Relaxed point defects in Pd5B (P21/c)

Each is one defect in a periodic cell, named by the atoms that it adds and removes. Nearby atoms may have rearranged, and its site needn't be the most stable one. Unless it was free, the lattice is the bulk crystal's, which may come from another functional.

One interstitial H atom (B8HPd40), relaxed in r2SCAN with the lattice free:
49
Lattice="-6.3336 0.0046 6.4247 -12.7347 -0.006 0.0042 6.3635 -8.1647 -0.0117" pbc="T T T"
Pd -4.165 -7.168 0.244
Pd 2.211 -7.16 0.238
Pd -10.45 -3.053 0.308
Pd -4.088 -3.008 0.365
Pd -6.039 -5.122 0.95
Pd 0.344 -5.123 0.957
B -6.044 -3.003 1.036
B 0.362 -2.999 1.021
Pd -12.41 -0.963 0.967
Pd -6.045 -0.963 0.965
Pd -1.55 -7.151 1.575
Pd -7.915 -7.146 1.567
Pd -8.002 -3.064 1.611
Pd -1.604 -3.055 1.635
B -3.53 -7.073 2.164
B 2.845 -7.079 2.164
Pd -9.856 -5.051 2.222
Pd -3.498 -5.037 2.239
Pd -9.866 -1.032 2.238
Pd -3.488 -1.029 2.248
Pd 0.912 -7.152 2.866
Pd -5.455 -7.14 2.88
Pd -11.739 -3.067 2.948
Pd -5.383 -3.06 2.954
Pd -0.962 -5.11 3.448
Pd -7.313 -5.115 3.454
Pd -13.604 -1.039 3.529
Pd -7.244 -1.034 3.521
Pd -9.174 -3.11 4.127
Pd -9.192 -7.147 4.164
Pd -2.836 -7.121 4.164
Pd -2.837 -3.129 4.172
B -15.532 -1.098 4.246
B -9.17 -1.055 4.239
Pd -11.125 -5.169 4.74
Pd -4.705 -5.107 4.778
Pd -11.144 -1.03 4.835
Pd -4.778 -1.027 4.834
Pd -6.651 -7.216 5.443
Pd -0.297 -7.215 5.433
B -13.103 -5.18 5.393
B -6.66 -5.175 5.372
Pd -13.03 -3.061 5.449
H -9.889 -4.097 5.465
Pd -6.657 -3.055 5.45
Pd -8.584 -5.162 6.132
Pd -2.272 -5.111 6.102
Pd -14.905 -1.021 6.168
Pd -8.534 -1.017 6.162

One interstitial He atom (B12HePd60), relaxed in r2SCAN with the lattice free:
73
Lattice="-6.4252 0.0239 -6.4433 -6.3694 -8.1507 0.0106 -12.7221 0.0065 6.4228" pbc="T T T"
Pd -14.302 -7.095 -4.862
Pd -8.04 -3.035 -4.803
B -9.95 -7.05 -4.226
Pd -9.9 -5.01 -4.191
Pd -9.904 -1.022 -4.209
Pd -11.872 -7.099 -3.528
Pd -11.77 -3.062 -3.488
Pd -13.738 -5.056 -2.962
Pd -7.372 -5.074 -2.948
Pd -13.699 -1.203 -2.868
Pd -7.298 -1.018 -2.911
Pd -15.674 -3.116 -2.254
Pd -15.598 -7.1 -2.245
Pd -9.244 -7.102 -2.238
Pd -9.261 -3.114 -2.244
B -15.643 -1.07 -2.188
B -9.238 -1.07 -2.215
Pd -17.549 -5.093 -1.651
Pd -11.136 -5.092 -1.626
Pd -11.211 -1.009 -1.596
Pd -4.825 -1.021 -1.575
Pd -13.051 -7.198 -0.999
Pd -6.695 -7.19 -0.966
B -13.118 -5.165 -1.028
B -6.748 -5.15 -1.016
B -19.517 -5.138 -1.033
Pd -19.485 -3.006 -0.967
Pd -6.709 -3.026 -0.963
Pd -13.076 -3.049 -0.946
Pd -19.45 -7.183 -0.839
Pd -15.063 -5.051 -0.358
Pd -21.443 -5.084 -0.337
Pd -8.67 -5.094 -0.314
Pd -14.99 -0.985 -0.271
Pd -8.598 -1.036 -0.29
Pd -2.204 -1.015 -0.261
Pd -16.936 -7.114 0.237
Pd -23.326 -7.096 0.278
Pd -10.517 -7.131 0.252
Pd -16.861 -3.02 0.305
Pd -10.465 -3.033 0.323
Pd -4.083 -3.04 0.324
Pd -18.811 -5.077 0.97
Pd -12.416 -5.109 0.974
Pd -6.031 -5.093 0.974
B -18.785 -2.962 1.024
B -12.395 -2.997 1.047
B -6.008 -2.961 1.037
Pd -12.425 -0.958 0.988
Pd -18.82 -0.927 0.957
Pd -6.07 -0.926 0.983
Pd -14.406 -7.073 1.388
Pd -20.703 -7.111 1.604
Pd -7.991 -3.059 1.613
Pd -14.392 -3.006 1.6
B -9.811 -7.056 2.168
B -16.327 -7.04 2.181
Pd -16.259 -5.003 2.238
Pd -9.85 -5.012 2.243
Pd -16.278 -1.012 2.24
Pd -9.86 -1.005 2.247
Pd -18.248 -7.106 2.89
Pd -11.694 -7.118 2.859
Pd -18.154 -3.035 2.949
Pd -11.744 -3.036 2.96
He -13.601 -7.191 3.407
Pd -13.731 -4.924 3.483
Pd -13.649 -1.025 3.529
Pd -15.742 -7.109 4.227
Pd -15.636 -3.092 4.186
B -15.575 -1.055 4.238
Pd -17.501 -5.06 4.8
Pd -11.19 -1.029 4.855

One interstitial Be atom (B12BePd60), relaxed in r2SCAN with the lattice free:
73
Lattice="-6.4323 0.0138 -6.462 -6.3751 -8.1463 -0.0036 -12.7109 0.0001 6.4166" pbc="T T T"
Pd -14.394 -7.1 -4.906
Pd -8.055 -3.04 -4.848
B -9.972 -7.046 -4.285
Pd -9.931 -5.012 -4.207
Pd -9.947 -1.002 -4.179
Pd -11.913 -7.072 -3.598
Pd -11.839 -3.039 -3.523
Pd -13.788 -5.077 -2.993
Pd -7.395 -5.07 -2.991
Pd -7.373 -1.006 -2.964
Pd -13.708 -1.004 -2.92
Pd -15.658 -7.099 -2.266
Pd -9.272 -7.106 -2.278
Pd -15.666 -3.099 -2.28
Pd -9.285 -3.099 -2.282
B -15.643 -1.06 -2.228
B -9.238 -1.07 -2.12
Pd -4.902 -0.996 -1.828
Pd -17.528 -5.081 -1.684
Pd -11.169 -5.068 -1.68
Pd -11.228 -1.012 -1.616
B -19.499 -5.157 -1.094
B -13.143 -5.15 -1.067
B -6.752 -5.123 -1.072
Pd -19.475 -7.186 -1.019
Pd -13.11 -7.188 -1.007
Pd -6.695 -7.164 -0.995
Pd -19.46 -3.038 -1.043
Pd -13.111 -3.026 -1.006
Pd -6.725 -3.002 -0.988
Pd -21.426 -5.103 -0.385
Pd -15.069 -5.082 -0.355
Pd -8.677 -5.062 -0.361
Pd -14.979 -1 -0.311
Pd -2.099 -1.026 -0.331
Pd -8.629 -0.998 -0.227
Pd -23.309 -7.093 0.2
Pd -16.942 -7.103 0.229
Be -4.191 -1.008 0.155
Pd -10.567 -7 0.25
Pd -4.116 -3.157 0.308
Pd -16.858 -3.029 0.27
Pd -10.491 -3.036 0.287
Pd -18.819 -5.094 0.911
Pd -12.463 -5.077 0.939
Pd -6.088 -5.116 0.948
Pd -18.799 -0.924 0.936
Pd -12.444 -0.926 0.927
B -18.795 -2.967 0.955
B -12.417 -2.958 0.996
B -6.081 -3.022 1.03
Pd -6.17 -0.946 1.009
Pd -20.702 -7.098 1.537
Pd -14.336 -7.075 1.565
Pd -8.039 -3.051 1.63
Pd -14.39 -3.034 1.597
B -16.31 -7.042 2.16
B -9.914 -7.031 2.219
Pd -16.267 -5 2.211
Pd -9.892 -5 2.234
Pd -16.24 -1.016 2.158
Pd -9.908 -1.015 2.242
Pd -18.234 -7.095 2.858
Pd -11.856 -7.099 2.884
Pd -18.17 -3.069 2.884
Pd -11.768 -3.043 2.921
Pd -13.724 -5.071 3.449
Pd -13.617 -1.01 3.477
B -15.542 -1.071 4.145
Pd -15.603 -7.102 4.154
Pd -15.614 -3.101 4.156
Pd -17.487 -5.089 4.755
Pd -11.178 -1.012 4.836

One interstitial Al atom (AlB12Pd60), relaxed in r2SCAN with the lattice free:
73
Lattice="-6.4777 0.0163 -6.4998 -6.4246 -8.1702 0.0038 -12.7546 -0.0485 6.4087" pbc="T T T"
Pd -12.513 -5.167 -5.502
Pd -14.401 -7.145 -4.937
Pd -8.071 -3.068 -4.865
B -10.02 -7.107 -4.285
Pd -9.94 -5.066 -4.247
Pd -9.922 -1.056 -4.239
Pd -11.943 -7.184 -3.574
Pd -11.851 -3.14 -3.563
Pd -13.792 -5.127 -2.998
Pd -13.758 -1.096 -3.023
Pd -7.438 -5.126 -2.933
Pd -7.33 -1.065 -2.912
Pd -15.581 -7.151 -2.394
Pd -9.325 -7.16 -2.276
Pd -15.665 -3.188 -2.266
Pd -9.3 -3.141 -2.295
B -15.668 -1.114 -2.238
B -9.266 -1.089 -2.186
Pd -17.631 -4.985 -1.789
Pd -11.196 -5.148 -1.694
Pd -11.285 -1.184 -1.741
Pd -4.835 -1.085 -1.604
B -19.604 -5.253 -1.23
Pd -19.781 -7.28 -1.123
B -13.185 -5.231 -1.056
Pd -19.581 -3.102 -1.067
Pd -13.096 -7.268 -1.009
Pd -6.746 -7.237 -0.954
Pd -13.156 -3.108 -1.03
Pd -6.77 -3.077 -0.961
B -6.831 -5.201 -0.923
Pd -17.289 -7.142 -0.387
Pd -21.501 -5.173 -0.41
Pd -15.127 -5.252 -0.323
Pd -8.756 -5.153 -0.339
Pd -15.048 -1.101 -0.313
Pd -2.206 -1.038 -0.261
Pd -8.673 -0.946 -0.219
Pd -23.386 -7.227 0.18
Pd -10.491 -3.084 0.244
Pd -10.586 -7.186 0.252
Pd -16.918 -3.095 0.253
Pd -4.064 -3.092 0.33
Pd -18.871 -5.177 0.867
Pd -12.398 -5.106 0.905
B -18.873 -3.011 0.884
B -12.425 -2.979 0.944
Pd -18.879 -0.994 0.89
Pd -12.423 -0.94 0.869
B -6.002 -3.058 1.013
Pd -5.976 -1.036 0.952
Pd -20.804 -7.218 1.513
Al -16.277 -7.293 1.603
Pd -13.994 -7.178 1.594
Pd -14.401 -3.065 1.559
Pd -7.98 -3.139 1.592
B -9.888 -7.105 2.143
Pd -16.257 -4.986 2.214
Pd -9.878 -5.049 2.232
Pd -16.316 -1.106 2.208
Pd -9.914 -1.344 2.3
Pd -18.337 -7.26 2.892
B -18.179 -5.205 2.911
Pd -18.24 -3.101 2.882
Pd -11.858 -3.096 2.894
Pd -11.737 -7.181 3.016
Pd -13.76 -5.141 3.383
Pd -13.693 -1.097 3.496
Pd -15.712 -7.218 4.072
Pd -15.628 -3.173 4.189
B -15.616 -1.141 4.22
Pd -11.193 -1.11 4.835
Pd -17.533 -5.183 4.858

One interstitial Cu atom (B12CuPd60), relaxed in r2SCAN with the lattice free:
73
Lattice="-6.4999 0.0857 -6.4415 -6.3734 -8.1255 0.0188 -12.8242 0.0738 6.3744" pbc="T T T"
Pd -14.501 -6.916 -4.908
Pd -7.995 -3.057 -4.805
Pd -10.178 -0.899 -4.313
B -9.988 -7.079 -4.223
Pd -9.868 -5.018 -4.12
Pd -11.99 -6.675 -3.731
Pd -11.94 -2.977 -3.516
Pd -7.689 -0.931 -3.154
Pd -7.377 -5.061 -2.97
Pd -13.932 -4.913 -2.979
Pd -13.835 -0.906 -2.919
Cu -5.351 -0.715 -2.876
Pd -15.781 -6.984 -2.276
Pd -15.785 -2.963 -2.295
Pd -9.364 -3.038 -2.303
B -9.504 -1.001 -2.255
Pd -9.34 -7.139 -2.194
Pd -17.612 -4.956 -1.685
Pd -11.232 -4.994 -1.651
Pd -11.399 -0.935 -1.622
Pd -13.098 -7.198 -1.122
B -13.218 -5.154 -1.084
B -19.578 -5.033 -1.094
B -6.754 -5.037 -1.078
Pd -19.581 -7.065 -0.992
Pd -13.214 -2.971 -1.004
Pd -19.527 -2.916 -1.022
Pd -6.724 -2.88 -1.047
Pd -6.656 -7.104 -0.942
Pd -4.445 -1.182 -0.829
Pd -21.501 -5.005 -0.374
Pd -15.142 -5.009 -0.371
Pd -8.709 -4.998 -0.404
Pd -8.714 -0.925 -0.369
Pd -15.069 -0.906 -0.331
Pd -1.92 -1.048 -0.134
Pd -17.033 -7.023 0.222
Pd -23.401 -6.929 0.205
Pd -10.625 -6.93 0.295
Pd -10.536 -2.959 0.262
Pd -16.91 -2.934 0.277
Pd -3.989 -3.295 0.498
Pd -18.878 -5.002 0.906
Pd -12.517 -5.022 0.909
Pd -6.138 -4.958 0.895
Pd -12.543 -0.861 0.941
B -18.847 -2.85 0.966
B -12.457 -2.898 0.966
B -5.986 -2.837 0.959
Pd -18.802 -0.789 0.954
Pd -6.278 -0.824 1.02
Pd -14.42 -6.979 1.51
Pd -20.795 -7.003 1.569
Pd -14.423 -2.995 1.597
Pd -8.033 -2.957 1.556
B -16.383 -6.968 2.146
B -9.965 -6.97 2.205
Pd -16.317 -4.927 2.218
Pd -9.927 -4.916 2.198
Pd -16.152 -0.982 2.202
Pd -9.942 -0.955 2.185
Pd -18.299 -7.003 2.868
Pd -11.919 -7.024 2.889
Pd -18.197 -3.036 2.887
Pd -11.816 -2.971 2.899
Pd -13.76 -5.008 3.437
Pd -13.669 -0.939 3.534
Pd -15.646 -7.027 4.128
Pd -15.636 -3.055 4.208
B -9.269 -1.011 4.194
B -15.557 -1.022 4.323
Pd -17.561 -5.002 4.772
Pd -11.219 -0.93 4.814

One interstitial Ni atom (B12NiPd60, net moment 1.9 μB), relaxed in r2SCAN with the lattice free:
73
Lattice="-6.4565 0.0711 -6.4721 -6.3541 -8.1369 0.0245 -12.7559 0.0458 6.4234" pbc="T T T"
Pd -14.452 -7.002 -4.909
Pd -8.035 -3.014 -4.836
B -9.97 -7.073 -4.231
Pd -10.063 -0.922 -4.225
Pd -9.864 -5.038 -4.084
Pd -11.965 -6.85 -3.673
Pd -11.864 -2.994 -3.504
Pd -7.515 -0.936 -3.062
Pd -13.856 -4.971 -2.96
Pd -7.351 -5.028 -2.957
Pd -13.767 -0.931 -2.883
Pd -15.71 -7.021 -2.261
Pd -15.71 -2.999 -2.281
Pd -9.287 -3.046 -2.261
Pd -5.04 -0.803 -2.277
Pd -9.249 -7.096 -2.207
B -9.351 -1.013 -2.18
Pd -17.538 -4.985 -1.674
Pd -11.191 -5.019 -1.634
Pd -11.297 -0.959 -1.603
B -19.489 -5.078 -1.092
Pd -13.125 -7.156 -1.011
Pd -19.482 -7.109 -0.976
B -13.17 -5.115 -1.046
B -6.748 -5.041 -1.041
Pd -19.489 -2.952 -1.027
Pd -13.148 -2.974 -0.978
Pd -6.633 -2.883 -0.983
Pd -6.652 -7.107 -0.94
Pd -21.403 -5.077 -0.366
Pd -8.686 -5.005 -0.358
Pd -15.096 -5.017 -0.335
Pd -1.981 -1.018 -0.266
Pd -15.002 -0.924 -0.325
Pd -8.676 -0.945 -0.281
Ni -4.35 -1.257 -0.167
Pd -23.332 -6.965 0.247
Pd -16.963 -7.04 0.259
Pd -10.594 -6.982 0.278
Pd -16.874 -2.955 0.279
Pd -10.507 -2.979 0.305
Pd -4.038 -3.449 0.467
Pd -18.827 -5.023 0.929
Pd -12.474 -5.032 0.957
Pd -6.164 -5.041 0.968
B -18.823 -2.881 0.952
B -12.431 -2.909 1.013
B -6.013 -2.897 1.038
Pd -12.49 -0.876 0.961
Pd -18.778 -0.827 0.988
Pd -6.309 -0.839 1.095
Pd -20.717 -7.021 1.591
Pd -14.387 -6.975 1.587
Pd -14.398 -3.004 1.632
Pd -8.027 -2.995 1.623
Pd -16.15 -0.971 2.123
B -16.353 -6.976 2.199
B -9.95 -6.996 2.232
Pd -9.903 -4.954 2.237
Pd -9.919 -0.962 2.236
Pd -16.295 -4.931 2.261
Pd -18.264 -7.042 2.907
Pd -11.885 -7.036 2.93
Pd -18.194 -3.031 2.874
Pd -11.785 -2.987 2.941
Pd -13.746 -5.005 3.484
Pd -13.676 -0.967 3.536
Pd -15.613 -7.06 4.184
B -9.263 -1.034 4.241
Pd -15.679 -3.021 4.27
B -15.63 -1.001 4.26
Pd -17.514 -5.048 4.795
Pd -11.216 -0.955 4.862
